Relaxed structures: R-3c AlF3(10-11) on R-3c Ga2O3(0001)

2 cells of AlF3(10-11) on 2 of Ga2O3(0001), with [01-1-1] along [1-210]; the film is strained by +4.0% and −1.5% in the plane and +0.2% along its normal. The learned potential PET-MAD placed the film on the substrate, for up to three pairs of terminations. DFT then relaxed up to 6 Å on each side of the interface, with the rest of the substrate held and the rest of the film rigid, and the same atoms of each slab alone.

The interface (20 Al, 60 F, 32 Ga and 48 O atoms), relaxed in r2SCAN+rVV10:
160
Lattice="4.9855 0 0 0 8.6351 0 0 0 50.4" pbc="T T F"
Ga 0 2.878 6.528
Ga 2.492 7.196 6.528
O 1.554 0.06 6.663
O 4.154 1.317 6.663
O 1.766 2.94 6.662
O 4.047 4.377 6.663
O 1.662 5.634 6.663
O 4.259 7.258 6.662
Ga 2.492 1.438 7.552
Ga 4.984 5.756 7.552
Ga 4.985 0 7.905
Ga 2.492 4.318 7.905
O 3.268 0.106 8.902
O 0.952 1.434 8.903
O 3.258 2.776 8.902
O 0.775 4.424 8.902
O 3.445 5.751 8.903
O 0.765 7.094 8.902
Ga 4.985 2.879 9.758
Ga 2.492 7.196 9.758
Ga 2.493 1.44 10.321
Ga 0 5.757 10.321
O 4.229 1.568 11.152
O 1.513 2.878 11.152
O 4.229 4.188 11.152
O 1.736 5.886 11.152
O 4.005 7.196 11.152
O 1.736 8.506 11.152
Ga 0 0 11.976
Ga 2.493 4.318 11.976
Ga 0 2.878 12.565
Ga 2.493 7.196 12.565
O 3.473 0 13.389
O 0.756 1.31 13.389
O 3.249 3.008 13.389
O 0.98 4.318 13.389
O 3.249 5.628 13.389
O 0.756 7.325 13.389
Ga 2.493 1.439 14.213
Ga 0 5.757 14.213
Ga 0 0 14.802
Ga 2.493 4.318 14.802
O 1.736 0.129 15.626
O 4.005 1.439 15.626
O 1.736 2.749 15.626
O 4.229 4.447 15.626
O 1.513 5.757 15.626
O 4.229 7.067 15.626
Ga 0 2.878 16.45
Ga 2.493 7.196 16.45
Ga 2.493 1.439 17.039
Ga 0 5.757 17.039
O 0.769 4.183 17.834
O 3.249 8.497 17.833
O 0.755 1.57 17.87
O 3.458 2.869 17.872
O 3.245 5.897 17.87
O 0.962 7.198 17.886
Ga 4.966 0.01 18.681
Ga 2.488 4.323 18.688
Ga 4.97 2.864 19.271
Ga 2.488 7.191 19.263
O 4.071 4.34 20.027
O 1.596 0.021 20.082
O 4.235 1.242 20.083
O 1.702 3.042 20.131
O 1.737 5.588 20.103
O 4.208 7.371 20.136
Ga 2.475 1.498 20.928
Ga 0.019 5.828 20.886
Ga 2.588 4.215 21.542
Ga 0.101 8.615 21.523
O 3.471 2.65 22.049
O 3.62 5.627 22.157
O 0.948 7.054 22.16
O 1.077 1.351 22.296
Ga 2.623 6.981 22.812
Ga 0.039 2.806 22.974
O 1.313 4.133 23.032
O 3.76 8.399 23.053
F 3.749 4.052 24.111
F 2.168 6.226 24.446
F 4.57 1.763 24.459
Al 4.374 0.038 24.745
Al 2.142 4.392 24.723
F 4.517 6.952 25.236
F 1.955 2.623 25.296
F 2.954 0.27 25.696
F 0.627 4.687 25.69
F 0.613 0.407 26.007
F 3.046 4.894 26.242
Al 1.993 1.436 26.664
Al 4.556 5.745 26.669
F 3.477 2.258 27.3
F 1.022 6.611 27.307
F 0.969 2.506 27.625
F 3.545 6.884 27.65
F 2.038 0.248 28.027
F 4.604 4.561 28.046
Al 2.078 7.182 28.649
Al 4.543 2.867 28.653
F 4.589 1.175 29.298
F 2.115 5.492 29.292
F 3.087 3.168 29.636
F 0.594 7.486 29.636
F 0.61 3.466 30.007
F 3.102 7.784 30.007
Al 2.116 4.277 30.63
Al 4.609 8.595 30.63
F 1.128 0.77 31.255
F 3.621 5.088 31.255
F 3.639 1.07 31.626
F 1.146 5.387 31.626
F 2.138 3.065 31.973
F 4.631 7.382 31.973
Al 2.181 1.362 32.605
Al 4.673 5.679 32.605
F 4.714 3.976 33.234
F 2.221 8.294 33.234
F 0.723 1.655 33.584
F 3.215 5.973 33.584
F 3.23 1.953 33.955
F 0.738 6.271 33.955
Al 4.737 2.764 34.578
Al 2.244 7.082 34.578
F 1.256 3.575 35.203
F 3.749 7.893 35.203
F 3.767 3.874 35.574
F 1.274 8.191 35.574
F 4.759 1.552 35.921
F 2.267 5.869 35.921
Al 2.309 4.166 36.553
Al 4.801 8.484 36.553
F 2.349 2.463 37.182
F 4.842 6.78 37.182
F 3.343 0.142 37.532
F 0.851 4.459 37.532
F 0.866 0.44 37.903
F 3.359 4.757 37.903
Al 2.33 1.271 38.536
Al 4.858 5.572 38.516
F 1.393 6.384 39.11
F 3.791 2.087 39.196
F 3.917 6.723 39.533
F 1.259 2.293 39.559
F 2.398 0.039 39.88
F 4.9 4.399 39.883
Al 2.415 6.971 40.455
Al 4.782 2.729 40.573
F 2.549 5.338 41.107
F 4.764 1.013 41.283
F 0.931 7.357 41.381
F 3.327 3.097 41.477
F 0.9 3.135 41.915
F 3.353 7.555 41.962
Al 4.858 8.288 42.345
Al 2.124 4.275 42.529
F 0.993 5.421 43.05
F 0.342 0.035 43.847
F 3.095 3.967 43.825

The strained slab of R-3c AlF3(10-11) alone (20 Al and 60 F atoms), relaxed in r2SCAN+rVV10:
80
Lattice="4.9855 0 0 0 8.6351 0 0 0 34.56" pbc="T T F"
F 4.754 0.181 6.98
F 2.662 4.041 7.105
F 1.86 6.304 8.222
Al 2.01 4.628 8.494
Al 4.502 8.493 8.538
F 1.971 2.756 9.115
F 4.415 6.889 9.096
F 3.056 0.469 9.251
F 0.45 4.601 9.386
F 0.605 0.639 9.629
F 3.054 4.862 9.915
Al 2.054 1.526 10.349
Al 4.53 5.694 10.458
F 3.539 2.246 11.063
F 1.015 6.551 11.059
F 1.029 2.487 11.446
F 3.543 6.835 11.443
F 2.053 0.201 11.634
F 4.582 4.533 11.814
Al 4.566 2.845 12.424
Al 2.069 7.181 12.394
F 4.587 1.157 13.053
F 2.102 5.49 13.051
F 3.089 3.169 13.392
F 0.596 7.486 13.392
F 0.611 3.467 13.764
F 3.104 7.784 13.764
Al 2.118 4.278 14.387
Al 4.611 8.595 14.387
F 1.13 0.771 15.012
F 3.623 5.088 15.012
F 3.641 1.07 15.383
F 1.148 5.388 15.383
F 2.14 3.065 15.73
F 4.633 7.383 15.73
Al 2.183 1.362 16.361
Al 4.675 5.68 16.361
F 4.716 3.976 16.991
F 2.223 8.294 16.991
F 0.724 1.655 17.34
F 3.217 5.973 17.34
F 3.232 1.953 17.712
F 0.739 6.271 17.712
Al 4.739 2.765 18.335
Al 2.246 7.082 18.335
F 1.258 3.575 18.96
F 3.751 7.893 18.96
F 3.769 3.874 19.331
F 1.276 8.192 19.331
F 4.761 1.552 19.678
F 2.268 5.869 19.678
Al 2.311 4.167 20.309
Al 4.803 8.484 20.309
F 2.351 2.463 20.939
F 4.844 6.781 20.939
F 3.345 0.142 21.288
F 0.852 4.46 21.288
F 0.868 0.44 21.66
F 3.36 4.758 21.66
Al 2.332 1.271 22.293
Al 4.859 5.572 22.273
F 1.395 6.384 22.867
F 3.793 2.088 22.953
F 1.261 2.293 23.315
F 3.919 6.723 23.29
F 2.4 0.04 23.636
F 4.902 4.4 23.639
Al 2.416 6.971 24.211
Al 4.784 2.729 24.33
F 2.551 5.339 24.864
F 4.766 1.013 25.04
F 0.933 7.358 25.138
F 3.328 3.097 25.234
F 0.902 3.135 25.672
F 3.355 7.555 25.719
Al 4.86 8.289 26.102
Al 2.126 4.276 26.286
F 0.995 5.422 26.807
F 0.344 0.036 27.604
F 3.097 3.968 27.582
